Relaxed structures: I4/mmm Ba2PbO4(001) on Fd-3m Si(100)

4 cells of Ba2PbO4(001) on 5 of Si(100), with [100] along [01-3]; the film is strained by −0.4% and −0.4% in the plane and +0.5% along its normal. The learned potential PET-MAD placed the film on the substrate, for up to three pairs of terminations. DFT then relaxed up to 6 Å on each side of the interface, with the rest of the substrate held and the rest of the film rigid, and the same atoms of each slab alone.

The interface (24 Ba, 10 H, 48 O, 12 Pb and 85 Si atoms), relaxed in r2SCAN+rVV10:
179
Lattice="3.8403 7.6806 0 -7.6806 3.8403 0 0 0 57.6" pbc="T T F"
H -1.917 1.659 7.073
H -5.758 5.5 7.073
H -1.917 5.5 7.073
H 1.923 5.5 7.073
H -1.917 9.34 7.073
H -5.766 3.691 8.223
H -1.926 3.691 8.223
H -5.766 7.531 8.223
H -1.926 7.531 8.223
H 1.915 7.531 8.223
Si -1.92 2.223 8.447
Si -5.761 6.063 8.447
Si -1.92 6.063 8.447
Si 1.92 6.063 8.447
Si -1.92 9.904 8.447
Si -0.001 1.895 9.738
Si -3.842 5.736 9.738
Si -0.001 5.736 9.738
Si -3.842 9.576 9.738
Si -0.001 9.576 9.738
Si -3.84 3.818 11.095
Si 0 3.818 11.095
Si -3.84 7.658 11.095
Si 0 7.658 11.095
Si -3.84 11.498 11.095
Si -5.761 3.842 12.451
Si -1.921 3.842 12.451
Si 1.92 3.842 12.451
Si -1.921 7.683 12.451
Si 1.92 7.683 12.451
Si -1.92 1.92 13.805
Si -5.76 5.76 13.805
Si -1.92 5.76 13.805
Si 1.92 5.76 13.805
Si -1.92 9.601 13.805
Si -3.84 1.92 15.163
Si 0 1.92 15.163
Si -3.84 5.76 15.163
Si 0 5.76 15.163
Si -3.84 9.601 15.163
Si 0 0 16.521
Si -3.84 3.84 16.521
Si 0 3.84 16.521
Si -3.84 7.681 16.521
Si 0 7.681 16.521
Si -5.76 3.84 17.879
Si -1.92 3.84 17.879
Si 1.92 3.84 17.879
Si -1.92 7.681 17.879
Si 1.92 7.681 17.879
Si -1.92 1.92 19.236
Si -5.76 5.76 19.236
Si -1.92 5.76 19.236
Si 1.92 5.76 19.236
Si -1.92 9.601 19.236
Si -3.84 1.92 20.594
Si 0 1.92 20.594
Si -3.84 5.76 20.594
Si 0 5.76 20.594
Si -3.84 9.601 20.594
Si 0 0 21.952
Si -3.84 3.84 21.952
Si 0 3.84 21.952
Si -3.84 7.681 21.952
Si 0 7.681 21.952
Si -5.76 3.84 23.31
Si -1.92 3.84 23.31
Si 1.92 3.84 23.31
Si -1.92 7.681 23.31
Si 1.92 7.681 23.31
Si -1.92 1.92 24.667
Si -5.76 5.76 24.667
Si -1.92 5.76 24.667
Si 1.92 5.76 24.667
Si -1.92 9.601 24.667
Si -0.013 1.827 26.03
Si -3.837 1.933 26.02
Si -0.009 5.71 26.015
Si -3.827 5.809 26.037
Si -3.833 9.604 26.054
Si -0.078 3.737 27.338
Si 0.005 7.657 27.319
Si -3.773 3.888 27.364
Si 3.795 7.635 27.496
Si -3.774 7.71 27.454
Si 1.843 3.94 28.634
Si -5.68 3.732 28.729
Si -1.919 3.77 28.849
Si 1.8 7.577 28.829
Si -1.8 7.673 28.813
Si -5.518 5.804 29.781
Si -2.597 1.81 30.127
Si 1.177 5.643 30.063
Si -1.262 5.712 30.107
Si -1.203 9.606 30.059
O -5.203 5.917 31.337
O -2.144 1.782 31.724
O -1.802 5.739 31.659
Ba -3.738 4.111 32.563
Ba 0.217 2.362 32.723
Ba -1.928 8.121 32.843
O -6.845 3.654 32.899
Ba 2.262 6.577 32.913
O 1.222 4.377 34.39
O 0.118 7.355 34.463
O -4.644 2.495 34.638
O -1.723 3.242 34.671
O -2.924 6.162 34.683
O -3.641 9.077 34.735
Pb -0.833 5.294 34.811
Pb -2.787 1.475 35.035
Pb -6.602 3.393 34.96
Pb -4.711 7.215 35.022
O -5.793 5.374 35.185
O 2.922 8.091 35.293
Ba -3.788 4.285 36.838
Ba 0.052 2.486 36.872
Ba 2.004 6.171 36.904
Ba -1.826 8.222 36.882
O -0.692 5.267 37.025
O -3.034 1.575 37.146
O -4.736 7.421 37.141
O -2.58 10.819 37.111
O 0.092 2.413 39.421
O -3.748 4.333 39.421
O 2.012 6.253 39.421
O -1.828 8.173 39.421
Ba -2.788 1.454 39.658
Ba -6.628 3.374 39.658
Ba -0.868 5.294 39.658
Ba -4.708 7.214 39.658
O -0.868 0.494 41.59
O -4.708 2.414 41.59
Pb 0.092 2.413 41.589
O -1.827 3.375 41.589
Pb -3.748 4.333 41.589
O 1.052 4.334 41.59
O -5.668 5.295 41.589
O -2.788 6.254 41.59
Pb 2.012 6.254 41.589
O 0.093 7.215 41.589
Pb -1.828 8.174 41.589
O -3.748 9.135 41.589
Ba -2.788 1.455 43.52
Ba -6.628 3.375 43.52
Ba -0.868 5.295 43.52
Ba -4.708 7.215 43.52
O 0.092 2.413 43.759
O -3.748 4.333 43.759
O 2.012 6.254 43.759
O -1.828 8.174 43.759
O -2.789 1.46 46.067
O -6.629 3.38 46.067
O -0.869 5.3 46.067
O -4.709 7.22 46.067
Ba 0.085 2.412 46.295
Ba -3.755 4.332 46.295
Ba 2.005 6.252 46.295
Ba -1.835 8.172 46.295
O -0.874 0.49 48.236
Pb -2.789 1.457 48.228
O -4.714 2.41 48.236
Pb -6.63 3.377 48.228
O -1.836 3.381 48.24
O 1.046 4.33 48.236
O -5.676 5.301 48.24
Pb -0.869 5.297 48.228
O -2.794 6.25 48.236
Pb -4.71 7.218 48.228
O 0.084 7.221 48.24
O -3.756 9.141 48.24
Ba 0.092 2.415 50.147
Ba -3.748 4.335 50.147
Ba 2.013 6.256 50.147
Ba -1.828 8.176 50.147
O -2.79 1.456 50.36
O -6.63 3.376 50.36
O -0.87 5.296 50.36
O -4.71 7.216 50.36

The strained slab of I4/mmm Ba2PbO4(001) alone (24 Ba, 48 O and 12 Pb atoms), relaxed in r2SCAN+rVV10:
84
Lattice="3.8403 7.6806 0 -7.6806 3.8403 0 0 0 30.72" pbc="T T F"
O -2.525 1.425 6.594
O -1.104 5.096 6.595
O -4.445 7.185 6.595
O -3.024 10.856 6.595
Ba -0.048 2.455 6.777
Ba -3.705 4.435 6.777
Ba 2.056 6.356 6.777
Ba -1.968 8.215 6.777
O -4.62 2.579 8.533
O 1.14 4.499 8.532
O -5.882 5.359 8.53
O -0.121 7.279 8.53
Pb -2.803 1.422 8.71
Pb -6.64 3.343 8.71
Pb -0.88 5.263 8.71
Pb -4.724 7.182 8.71
O -1.649 3.242 8.869
O -2.897 6.026 8.868
O 2.865 7.947 8.868
O -3.569 9.003 8.869
Ba 0.145 2.336 10.665
Ba -3.786 4.226 10.665
Ba 1.975 6.146 10.665
Ba -1.776 8.096 10.665
O -6.48 3.415 10.873
O -0.72 5.335 10.873
O -4.894 7.142 10.873
O 0.867 9.062 10.873
O 0.093 2.345 13.212
O -3.747 4.265 13.212
O 2.014 6.185 13.212
O -1.827 8.105 13.212
Ba -0.866 5.227 13.449
Ba -4.707 7.147 13.449
Ba 1.054 9.067 13.449
Ba -2.786 10.987 13.449
Pb 0.094 2.346 15.38
O -1.826 3.307 15.38
Pb -3.747 4.266 15.38
O 1.054 4.266 15.381
O -5.666 5.227 15.38
O -2.787 6.186 15.381
Pb 2.014 6.186 15.38
O 0.094 7.147 15.38
Pb -1.826 8.106 15.38
O 2.974 8.107 15.381
O -3.746 9.068 15.38
O -0.867 10.027 15.381
Ba -0.866 5.227 17.311
Ba -4.706 7.147 17.311
Ba 1.054 9.068 17.311
Ba -2.786 10.988 17.311
O 0.093 2.346 17.55
O -3.747 4.266 17.55
O 2.013 6.186 17.55
O -1.827 8.106 17.55
O -0.868 5.232 19.858
O -4.708 7.152 19.858
O 1.053 9.073 19.858
O -2.788 10.993 19.858
Ba 0.087 2.344 20.087
Ba -3.754 4.264 20.087
Ba 2.007 6.185 20.087
Ba -1.834 8.105 20.087
O -1.835 3.313 22.031
O 1.048 4.262 22.027
O -5.675 5.233 22.031
Pb -0.868 5.23 22.019
O -2.793 6.182 22.027
Pb -4.708 7.15 22.019
O 0.085 7.153 22.031
O 2.968 8.102 22.027
O -3.755 9.073 22.031
Pb 1.052 9.07 22.019
O -0.872 10.023 22.027
Pb -2.788 10.99 22.019
Ba 0.094 2.348 23.939
Ba -3.747 4.268 23.939
Ba 2.014 6.188 23.939
Ba -1.826 8.108 23.939
O -0.869 5.228 24.151
O -4.709 7.148 24.151
O 1.052 9.069 24.151
O -2.789 10.989 24.151
